Relaxed surfaces of Zr2Ta2CuC3 (P63/mmc)

Miller indices refer to the conventional cell with roughly a = 3.2 Å, c = 23.8 Å. A slab's termination, or an adsorbate's site, needn't be the most stable one. Unless it was free, the lattice is the bulk crystal's, which may come from another functional.

A (0001) slab (6 C, 2 Cu, 4 Ta and 4 Zr atoms), relaxed in r2SCAN with the first 9 atoms held:
16
Lattice="3.2465 0 0 -1.6232 2.8115 0 0 0 36.5763" pbc="T T F"
Zr 0 1.874 12.753
C 1.623 0.937 14.279
Ta 0 0 15.351
Cu 0 1.874 17.309
Ta 0 0 19.267
C 1.623 0.937 20.339
Zr 0 1.874 21.866
C 0 0 23.193
Zr 1.623 0.937 24.52
Ta 0 0 7.549
C 0 1.874 8.543
Zr 1.623 0.937 10.113
C 0 0 11.431
C 0 1.874 26.035
Ta 0 0 27.123
Cu 1.623 0.937 28.994

A (10-10) slab (24 C, 8 Cu, 16 Ta and 16 Zr atoms), relaxed in r2SCAN:
64
Lattice="3.2465 0 0 0 23.5343 0 0 0 30.932" pbc="T T F"
Cu 0 17.651 7.553
Ta 1.623 16.129 9.096
Ta 1.623 19.172 9.096
C 0 14.825 9.425
C 0 20.477 9.425
Zr 1.623 13.215 10.355
Zr 1.623 22.087 10.355
C 0 0.032 11.127
C 0 11.736 11.127
Ta 0 15.637 11.497
Cu 1.623 17.651 11.473
Ta 0 19.664 11.497
Zr 1.623 1.298 12.133
Zr 1.623 10.469 12.133
C 1.623 14.423 12.253
C 1.623 20.878 12.253
Zr 0 13.052 13.136
Zr 0 22.25 13.136
C 0 2.887 13.151
C 0 8.88 13.151
Cu 0 17.651 13.471
C 1.623 0.065 14.011
C 1.623 11.702 14.011
Ta 1.623 3.872 14.112
Ta 1.623 7.895 14.112
Ta 1.623 15.601 14.055
Ta 1.623 19.701 14.055
Zr 0 1.314 14.996
Zr 0 10.453 14.996
C 0 14.519 15.027
C 0 20.783 15.027
Cu 0 5.884 15.141
Cu 1.623 17.651 15.791
C 1.623 2.752 15.904
C 1.623 9.016 15.904
Zr 1.623 13.082 15.936
Zr 1.623 22.22 15.936
Ta 0 15.639 16.82
Ta 0 19.662 16.82
Ta 0 3.834 16.877
Ta 0 7.933 16.877
C 0 11.832 16.921
C 0 23.47 16.921
Cu 1.623 5.884 17.461
Zr 1.623 1.285 17.796
Zr 1.623 10.483 17.796
C 1.623 14.655 17.781
C 1.623 20.647 17.781
C 0 2.656 18.679
C 0 9.111 18.679
Zr 0 13.065 18.799
Zr 0 22.236 18.799
Ta 1.623 3.87 19.435
Ta 1.623 7.897 19.435
Cu 0 5.884 19.458
C 1.623 11.799 19.805
C 1.623 23.503 19.805
Zr 0 1.448 20.577
Zr 0 10.319 20.577
C 1.623 3.058 21.507
C 1.623 8.71 21.507
Ta 0 4.362 21.836
Ta 0 7.405 21.836
Cu 1.623 5.884 23.379

A (10-11) slab (24 C, 8 Cu, 16 Ta and 16 Zr atoms), relaxed in r2SCAN with the first 41 atoms held:
64
Lattice="3.2465 0 0 1.6232 23.7017 0 0 0 31.0525" pbc="T T F"
Zr 1.623 0.539 11.845
Cu 1.623 16.97 11.921
C 3.246 11.017 12.153
Zr 1.623 21.495 12.461
Ta 3.246 14.915 12.619
Zr 1.623 9.588 12.926
C 3.246 1.944 12.957
Ta 3.246 18.803 13.083
C 1.623 13.739 13.422
C 3.246 22.701 13.549
C 3.246 7.962 13.676
Ta 1.623 2.897 14.015
C 1.623 19.757 14.141
Zr 3.246 12.112 14.172
Ta 1.623 6.786 14.479
Zr 3.246 0.206 14.637
Cu 3.246 16.637 14.712
C 1.623 10.684 14.945
Cu 3.246 4.73 15.177
Zr 3.246 21.161 15.253
Ta 1.623 14.581 15.41
C 1.623 1.61 15.749
Zr 3.246 9.255 15.718
Ta 1.623 18.47 15.875
C 3.246 13.406 16.214
C 1.623 22.368 16.341
C 1.623 7.628 16.467
Ta 3.246 2.564 16.806
C 3.246 19.423 16.933
Zr 1.623 11.779 16.963
Ta 3.246 6.452 17.271
Zr 3.246 23.574 17.429
Cu 1.623 16.303 17.504
C 3.246 10.35 17.737
Cu 1.623 4.397 17.969
Zr 1.623 20.828 18.044
Ta 3.246 14.248 18.202
C 3.246 1.277 18.54
Zr 1.623 8.921 18.51
C 1.623 13.072 19.006
C 3.246 22.034 19.132
Ta 3.246 19.117 8.117
C 1.623 20.356 8.519
Zr 3.246 21.765 9.725
Cu 3.246 17.174 9.872
Ta 1.623 15.146 10.027
C 3.246 13.927 10.547
Ta 1.623 19.187 10.465
C 1.623 23.093 10.679
C 3.246 20.235 11.439
Zr 1.623 12.463 11.482
C 3.246 7.454 19.223
Ta 1.623 2.241 19.482
Zr 3.246 11.396 19.767
Cu 3.246 4.205 19.947
Ta 1.623 6.225 19.914
Zr 1.623 23.371 20.175
C 1.623 10.021 20.647
Zr 3.246 8.497 21.259
C 1.623 1.096 21.385
Ta 3.246 2.334 21.945
C 1.623 6.783 22.058
Ta 3.246 5.46 22.284
Cu 1.623 3.718 23.606
